Relaxed structures: Immm V3B4(001) on I-42d ZnSnAs2(100)

8 cells of V3B4(001) on 1 of ZnSnAs2(100), with [100] along [010]; the film is strained by −1.4% and −3.1% in the plane and +1.0% along its normal. The learned potential PET-MAD placed the film on the substrate, for up to three pairs of terminations. DFT then relaxed up to 6 Å on each side of the interface, with the rest of the substrate held and the rest of the film rigid, and the same atoms of each slab alone.

The interface (32 As, 64 B, 16 Sn, 48 V and 16 Zn atoms), relaxed in r2SCAN+rVV10:
176
Lattice="5.8506 0 0 0 11.709 0 0 0 50.4" pbc="T T F"
Sn 5.369 6.289 7.13
Zn 5.843 0.044 8.788
As 1.626 1.674 8.91
As 4.205 10.082 8.931
As 4.992 4.964 9.327
As 0.973 6.69 9.307
Sn 2.871 0.051 10.539
Zn 0.171 2.835 10.509
Zn 3.015 5.795 10.602
Sn 5.757 8.783 10.621
As 1.502 4.369 11.918
As 4.541 1.495 12.009
As 4.187 7.327 12.108
As 1.461 10.225 12.178
Zn 0 0 13.51
Sn 2.925 2.927 13.51
Sn 0 5.854 13.51
Zn 2.925 8.782 13.51
As 4.388 10.245 14.835
As 1.325 1.464 14.973
As 1.6 7.318 14.973
As 4.388 4.391 15.11
Sn 2.925 0 16.435
Zn 0 2.927 16.435
Zn 2.925 5.854 16.435
Sn 0 8.782 16.435
As 1.463 4.391 17.76
As 4.526 1.464 17.898
As 4.25 7.318 17.898
As 1.463 10.245 18.035
Zn 0 0 19.36
Sn 2.925 2.927 19.36
Sn 0 5.854 19.36
Zn 2.925 8.782 19.36
As 4.388 10.245 20.686
As 1.325 1.464 20.823
As 1.6 7.318 20.823
As 4.388 4.391 20.961
Sn 2.925 0 22.286
Zn 0 2.927 22.286
Zn 2.925 5.854 22.286
Sn 0 8.782 22.286
As 1.463 4.391 23.611
As 4.526 1.464 23.748
As 4.25 7.318 23.748
As 1.463 10.245 23.886
Zn 0 0 25.211
Sn 2.925 2.927 25.211
Sn 0 5.854 25.211
Zn 2.925 8.782 25.211
As 1.334 1.478 26.584
As 1.366 7.476 26.745
As 4.469 10.036 26.661
As 4.399 4.398 26.81
Zn 2.87 5.985 27.822
Zn 5.83 2.797 28.029
Sn 2.928 11.668 27.98
Sn 5.626 8.644 28.839
As 4.717 1.001 29.561
As 0.894 10.96 29.574
Sn 3.032 3.564 29.745
As 3.102 6.681 30.171
Zn 3.142 9.599 30.193
As 0.235 3.846 30.256
V 4.599 8.101 31.726
V 4.622 11.111 31.729
V 1.625 2.285 31.82
V 4.593 2.272 31.766
V 4.548 5.229 31.781
V 1.66 5.254 31.819
V 1.648 8.086 31.78
V 1.657 11.078 31.84
B 0.202 0.832 32.516
B 3.114 0.816 32.488
B 3.108 3.752 32.492
B 0.185 6.668 32.485
B 0.196 9.594 32.459
B 3.13 9.599 32.468
B 0.184 3.759 32.562
B 3.121 6.688 32.571
B 1.661 0.825 33.424
B 4.58 0.815 33.394
B 1.657 3.757 33.409
B 4.564 3.758 33.404
B 1.643 6.686 33.423
B 4.588 6.685 33.413
B 1.659 9.589 33.379
B 4.588 9.595 33.363
V 0.192 2.286 34.29
V 3.12 2.289 34.275
V 0.188 5.216 34.297
V 3.116 5.216 34.295
V 0.19 8.138 34.283
V 3.123 8.144 34.282
V 0.195 11.068 34.273
V 3.125 11.061 34.276
B 4.581 0.821 35.144
B 1.657 9.604 35.136
B 4.583 9.604 35.132
B 1.658 0.822 35.153
B 1.655 3.749 35.151
B 4.578 3.75 35.151
B 1.653 6.679 35.156
B 4.582 6.679 35.154
B 0.192 0.822 36.086
B 3.121 0.822 36.086
B 3.118 3.749 36.092
B 0.192 3.75 36.089
B 0.192 6.678 36.092
B 3.118 6.678 36.091
B 0.193 9.604 36.08
B 3.12 9.605 36.081
V 1.656 2.286 36.779
V 4.581 2.286 36.779
V 1.656 5.214 36.779
V 4.581 5.214 36.779
V 1.656 8.141 36.779
V 4.581 8.141 36.779
V 1.656 11.068 36.779
V 4.581 11.068 36.779
V 0.193 0.823 38.414
V 3.119 0.823 38.414
V 0.193 3.75 38.414
V 3.119 3.75 38.414
V 0.193 6.677 38.414
V 3.119 6.677 38.414
V 0.193 9.604 38.414
V 3.119 9.604 38.414
B 1.656 2.286 39.111
B 4.581 2.286 39.111
B 1.656 5.214 39.111
B 4.581 5.214 39.111
B 1.656 8.141 39.111
B 4.581 8.141 39.111
B 1.656 11.068 39.111
B 4.581 11.068 39.111
B 0.193 2.285 40.045
B 3.118 2.285 40.045
B 0.193 5.213 40.045
B 3.118 5.213 40.045
B 0.193 8.14 40.045
B 3.118 8.14 40.045
B 0.193 11.067 40.045
B 3.118 11.067 40.045
V 1.656 0.823 40.881
V 4.581 0.823 40.881
V 1.656 3.75 40.881
V 4.581 3.75 40.881
V 1.656 6.677 40.881
V 4.581 6.677 40.881
V 1.656 9.604 40.881
V 4.581 9.604 40.881
B 0.193 2.285 41.784
B 3.118 2.285 41.784
B 0.193 5.212 41.784
B 3.118 5.212 41.784
B 0.193 8.139 41.784
B 3.118 8.139 41.784
B 0.193 11.067 41.784
B 3.118 11.067 41.784
B 1.657 2.281 42.748
B 4.582 2.281 42.748
B 1.657 5.208 42.748
B 4.582 5.208 42.748
B 1.657 8.136 42.748
B 4.582 8.136 42.748
B 1.657 11.063 42.748
B 4.582 11.063 42.748
V 0.193 0.821 43.304
V 3.118 0.821 43.304
V 0.193 3.748 43.304
V 3.118 3.748 43.304
V 0.193 6.675 43.304
V 3.118 6.675 43.304
V 0.193 9.602 43.304
V 3.118 9.602 43.304

The slab of I-42d ZnSnAs2(100) alone (32 As, 16 Sn and 16 Zn atoms), relaxed in r2SCAN+rVV10:
64
Lattice="5.8506 0 0 0 11.709 0 0 0 38.4" pbc="T T F"
Sn 5.369 6.289 7
Zn 5.843 0.044 8.659
As 1.626 1.674 8.78
As 4.205 10.082 8.802
As 4.992 4.964 9.198
As 0.973 6.69 9.178
Sn 2.871 0.051 10.409
Zn 0.171 2.835 10.379
Zn 3.015 5.795 10.472
Sn 5.757 8.783 10.491
As 1.502 4.369 11.788
As 4.541 1.495 11.88
As 4.187 7.327 11.979
As 1.461 10.225 12.049
Zn 0 0 13.38
Sn 2.925 2.927 13.38
Sn 0 5.854 13.38
Zn 2.925 8.782 13.38
As 4.388 10.245 14.705
As 1.325 1.464 14.843
As 1.6 7.318 14.843
As 4.388 4.391 14.981
Sn 2.925 0 16.306
Zn 0 2.927 16.306
Zn 2.925 5.854 16.306
Sn 0 8.782 16.306
As 1.463 4.391 17.631
As 4.526 1.464 17.768
As 4.25 7.318 17.768
As 1.463 10.245 17.906
Zn 0 0 19.231
Sn 2.925 2.927 19.231
Sn 0 5.854 19.231
Zn 2.925 8.782 19.231
As 4.388 10.245 20.556
As 1.325 1.464 20.694
As 1.6 7.318 20.694
As 4.388 4.391 20.831
Sn 2.925 0 22.156
Zn 0 2.927 22.156
Zn 2.925 5.854 22.156
Sn 0 8.782 22.156
As 1.463 4.391 23.481
As 4.526 1.464 23.619
As 4.25 7.318 23.619
As 1.463 10.245 23.757
Zn 0 0 25.082
Sn 2.925 2.927 25.082
Sn 0 5.854 25.082
Zn 2.925 8.782 25.082
As 4.38 10.266 26.419
As 1.262 1.463 26.484
As 1.605 7.298 26.591
As 4.423 4.418 26.681
Sn 2.831 0.021 27.966
Zn 0.114 3.007 27.981
Zn 3.116 5.98 28.073
Sn 5.791 8.753 28.056
As 3.904 2.086 29.303
As 2.084 3.828 29.278
As 4.55 7.128 29.704
As 1.275 10.434 29.663
Zn 2.915 8.761 29.822
Sn 2.2 2.267 31.345

The strained slab of Immm V3B4(001) alone (64 B and 48 V atoms), relaxed in r2SCAN+rVV10:
112
Lattice="5.8506 0 0 0 11.709 0 0 0 25.6" pbc="T T F"
V 1.644 2.277 7.047
V 4.569 2.277 7.047
V 1.644 5.204 7.047
V 4.569 5.204 7.048
V 1.644 8.132 7.047
V 4.569 8.132 7.048
V 1.644 11.059 7.047
V 4.569 11.059 7.048
B 0.181 0.813 7.663
B 3.107 0.813 7.663
B 0.181 3.741 7.663
B 3.107 3.741 7.663
B 0.181 6.668 7.663
B 3.107 6.668 7.663
B 0.181 9.595 7.663
B 3.107 9.595 7.663
B 1.644 0.814 8.595
B 4.569 0.814 8.595
B 1.644 3.741 8.595
B 4.569 3.741 8.595
B 1.644 6.668 8.595
B 4.569 6.668 8.595
B 1.644 9.595 8.595
B 4.569 9.595 8.595
V 0.181 2.277 9.491
V 3.107 2.277 9.491
V 0.181 5.204 9.491
V 3.107 5.204 9.491
V 0.181 8.132 9.491
V 3.107 8.132 9.491
V 0.181 11.059 9.491
V 3.107 11.059 9.491
B 1.644 0.813 10.347
B 4.569 0.813 10.347
B 1.644 3.741 10.347
B 4.569 3.741 10.347
B 1.644 6.668 10.347
B 4.569 6.668 10.347
B 1.644 9.595 10.347
B 4.569 9.595 10.347
B 0.181 0.813 11.284
B 3.107 0.813 11.284
B 0.181 3.741 11.284
B 3.107 3.741 11.284
B 0.181 6.668 11.284
B 3.107 6.668 11.284
B 0.181 9.595 11.284
B 3.107 9.595 11.284
V 1.644 2.277 11.98
V 4.569 2.277 11.98
V 1.644 5.204 11.98
V 4.569 5.204 11.98
V 1.644 8.132 11.98
V 4.569 8.132 11.98
V 1.644 11.059 11.98
V 4.569 11.059 11.98
V 0.181 0.814 13.615
V 3.107 0.814 13.615
V 0.181 3.741 13.615
V 3.107 3.741 13.615
V 0.181 6.668 13.615
V 3.107 6.668 13.615
V 0.181 9.595 13.615
V 3.107 9.595 13.615
B 1.644 2.277 14.312
B 4.569 2.277 14.312
B 1.644 5.204 14.312
B 4.569 5.204 14.312
B 1.644 8.132 14.312
B 4.569 8.132 14.312
B 1.644 11.059 14.312
B 4.569 11.059 14.312
B 0.181 2.276 15.246
B 3.106 2.276 15.246
B 0.181 5.203 15.246
B 3.106 5.203 15.246
B 0.181 8.13 15.246
B 3.106 8.13 15.246
B 0.181 11.058 15.246
B 3.106 11.058 15.246
V 1.644 0.813 16.082
V 4.569 0.813 16.082
V 1.644 3.74 16.082
V 4.569 3.74 16.082
V 1.644 6.668 16.082
V 4.569 6.668 16.082
V 1.644 9.595 16.082
V 4.569 9.595 16.082
B 0.181 2.276 16.985
B 3.106 2.276 16.985
B 0.181 5.203 16.985
B 3.106 5.203 16.985
B 0.181 8.13 16.985
B 3.106 8.13 16.985
B 0.181 11.057 16.985
B 3.106 11.057 16.985
B 1.645 2.272 17.948
B 4.57 2.272 17.948
B 1.645 5.199 17.948
B 4.57 5.199 17.948
B 1.645 8.126 17.948
B 4.57 8.126 17.948
B 1.645 11.054 17.948
B 4.57 11.054 17.948
V 0.181 0.812 18.505
V 3.106 0.812 18.505
V 0.181 3.739 18.505
V 3.106 3.739 18.505
V 0.181 6.666 18.505
V 3.106 6.666 18.505
V 0.181 9.593 18.505
V 3.106 9.593 18.505

The interface (32 As, 64 B, 16 Sn, 48 V and 16 Zn atoms), relaxed in r2SCAN+rVV10:
176
Lattice="5.8506 0 0 0 11.709 0 0 0 50.4" pbc="T T F"
As 1.032 0.709 7.279
As 5.17 10.6 7.305
Sn 0.461 8.628 8.84
Sn 3.039 11.505 8.824
Zn 0.359 2.326 8.973
Zn 2.297 6.576 9.25
As 1.407 4.38 10.005
As 4.326 7.476 10.232
As 4.421 1.465 10.311
As 1.544 10.243 10.578
Zn 5.836 0.019 11.742
Sn 2.889 2.984 11.736
Sn 5.789 5.855 11.695
Zn 2.964 8.775 11.808
As 4.388 10.245 13.069
As 1.325 1.464 13.207
As 1.6 7.318 13.207
As 4.388 4.391 13.345
Sn 2.925 0 14.67
Zn 0 2.927 14.67
Zn 2.925 5.854 14.67
Sn 0 8.782 14.67
As 1.463 4.391 15.995
As 4.526 1.464 16.132
As 4.25 7.318 16.132
As 1.463 10.245 16.27
Zn 0 0 17.595
Sn 2.925 2.927 17.595
Sn 0 5.854 17.595
Zn 2.925 8.782 17.595
As 4.388 10.245 18.92
As 1.325 1.464 19.058
As 1.6 7.318 19.058
As 4.388 4.391 19.195
Sn 2.925 0 20.52
Zn 0 2.927 20.52
Zn 2.925 5.854 20.52
Sn 0 8.782 20.52
As 1.463 4.391 21.845
As 4.526 1.464 21.983
As 4.25 7.318 21.983
As 1.463 10.245 22.121
Zn 0 0 23.446
Sn 2.925 2.927 23.446
Sn 0 5.854 23.446
Zn 2.925 8.782 23.446
As 4.388 10.245 24.771
As 1.325 1.464 24.908
As 1.6 7.318 24.908
As 4.388 4.391 25.046
Zn 2.895 5.847 26.306
Sn 3.003 0.071 26.404
Zn 5.798 2.856 26.379
Sn 0.083 8.849 26.368
As 1.355 4.424 27.572
As 4.285 7.317 27.679
As 4.377 1.642 28.011
As 1.453 10.438 28.059
Zn 2.992 8.87 29.105
Sn 5.408 5.465 29.212
Zn 0.107 0.542 29.51
Sn 2.575 3.182 29.516
As 2.353 6.538 30.174
As 5.306 9.432 30.2
V 3.865 5.048 31.537
V 0.956 2.091 31.596
V 3.861 2.087 31.641
V 0.912 5.054 31.656
V 0.902 8.001 31.664
V 3.83 7.972 31.679
V 0.913 10.905 31.657
V 3.832 10.898 31.669
B 5.308 0.648 32.337
B 2.388 0.659 32.302
B 2.395 3.583 32.337
B 5.325 3.553 32.281
B 5.304 6.521 32.34
B 2.373 9.439 32.339
B 2.379 6.501 32.38
B 5.295 9.462 32.415
B 0.926 0.66 33.233
B 3.845 0.656 33.246
B 0.925 3.569 33.224
B 3.863 3.574 33.205
B 0.912 6.504 33.25
B 3.85 6.495 33.248
B 0.923 9.447 33.266
B 3.828 9.442 33.263
V 2.392 2.121 34.115
V 5.316 2.114 34.123
V 2.388 5.039 34.124
V 5.311 5.039 34.114
V 2.384 7.966 34.135
V 5.306 7.975 34.137
V 2.381 10.903 34.131
V 5.309 10.905 34.141
B 0.924 0.657 34.986
B 3.848 0.658 34.99
B 0.924 3.578 34.979
B 3.852 3.58 34.975
B 0.921 6.502 34.991
B 3.849 6.501 34.991
B 0.923 9.436 35
B 3.844 9.436 35
B 2.385 0.655 35.931
B 5.313 0.655 35.928
B 2.388 3.579 35.919
B 5.312 3.58 35.923
B 2.386 6.505 35.931
B 5.311 6.504 35.928
B 2.385 9.435 35.936
B 5.31 9.435 35.936
V 0.924 2.116 36.622
V 3.849 2.116 36.622
V 0.924 5.044 36.622
V 3.849 5.044 36.622
V 0.924 7.971 36.622
V 3.849 7.971 36.622
V 0.924 10.898 36.622
V 3.849 10.898 36.622
V 2.387 0.653 38.257
V 5.312 0.653 38.257
V 2.387 3.58 38.257
V 5.312 3.58 38.257
V 2.387 6.507 38.257
V 5.312 6.507 38.257
V 2.387 9.435 38.257
V 5.312 9.435 38.257
B 0.924 2.116 38.954
B 3.849 2.116 38.954
B 0.924 5.044 38.954
B 3.849 5.044 38.954
B 0.924 7.971 38.954
B 3.849 7.971 38.954
B 0.924 10.898 38.954
B 3.849 10.898 38.954
B 2.386 2.115 39.889
B 5.311 2.115 39.889
B 2.386 5.043 39.889
B 5.311 5.043 39.889
B 2.386 7.97 39.889
B 5.311 7.97 39.889
B 2.386 10.897 39.889
B 5.311 10.897 39.889
V 0.923 0.653 40.724
V 3.849 0.653 40.724
V 0.923 3.58 40.724
V 3.849 3.58 40.724
V 0.923 6.507 40.724
V 3.849 6.507 40.724
V 0.923 9.434 40.724
V 3.849 9.434 40.724
B 2.386 2.115 41.627
B 5.311 2.115 41.627
B 2.386 5.042 41.627
B 5.311 5.042 41.627
B 2.386 7.97 41.627
B 5.311 7.97 41.627
B 2.386 10.897 41.627
B 5.311 10.897 41.627
B 0.925 2.111 42.591
B 3.85 2.111 42.591
B 0.925 5.038 42.591
B 3.85 5.038 42.591
B 0.925 7.966 42.591
B 3.85 7.966 42.591
B 0.925 10.893 42.591
B 3.85 10.893 42.591
V 2.386 0.651 43.148
V 5.312 0.651 43.148
V 2.386 3.578 43.148
V 5.312 3.578 43.148
V 2.386 6.505 43.148
V 5.312 6.505 43.148
V 2.386 9.433 43.148
V 5.312 9.433 43.148

The slab of I-42d ZnSnAs2(100) alone (32 As, 16 Sn and 16 Zn atoms), relaxed in r2SCAN+rVV10:
64
Lattice="5.8506 0 0 0 11.709 0 0 0 38.4" pbc="T T F"
As 1.032 0.709 7.427
As 5.17 10.6 7.453
Sn 0.461 8.628 8.989
Sn 3.039 11.505 8.973
Zn 0.359 2.326 9.121
Zn 2.297 6.576 9.398
As 1.407 4.38 10.154
As 4.326 7.476 10.38
As 4.421 1.465 10.459
As 1.544 10.243 10.727
Sn 5.789 5.855 11.843
Zn 5.836 0.019 11.89
Sn 2.889 2.984 11.885
Zn 2.964 8.775 11.956
As 4.388 10.245 13.217
As 1.325 1.464 13.355
As 1.6 7.318 13.355
As 4.388 4.391 13.493
Sn 2.925 0 14.818
Zn 0 2.927 14.818
Zn 2.925 5.854 14.818
Sn 0 8.782 14.818
As 1.463 4.391 16.143
As 4.526 1.464 16.28
As 4.25 7.318 16.28
As 1.463 10.245 16.418
Zn 0 0 17.743
Sn 2.925 2.927 17.743
Sn 0 5.854 17.743
Zn 2.925 8.782 17.743
As 4.388 10.245 19.068
As 1.325 1.464 19.206
As 1.6 7.318 19.206
As 4.388 4.391 19.344
Sn 2.925 0 20.669
Zn 0 2.927 20.669
Zn 2.925 5.854 20.669
Sn 0 8.782 20.669
As 1.463 4.391 21.994
As 4.526 1.464 22.131
As 4.25 7.318 22.131
As 1.463 10.245 22.269
Zn 0 0 23.594
Sn 2.925 2.927 23.594
Sn 0 5.854 23.594
Zn 2.925 8.782 23.594
As 4.388 10.245 24.919
As 1.325 1.464 25.057
As 1.6 7.318 25.057
As 4.388 4.391 25.194
Zn 5.793 2.901 26.459
Zn 2.933 5.864 26.531
Sn 0.042 8.85 26.525
Sn 2.991 11.702 26.56
As 1.371 4.373 27.689
As 4.358 7.324 27.939
As 4.447 1.602 28.042
As 1.519 10.245 28.26
Zn 0.63 0.729 29.029
Zn 2.552 8.186 29.255
Sn 2.466 2.765 29.426
Sn 5.731 5.656 29.429
As 3.598 4.759 30.956
As 1.893 6.581 30.958
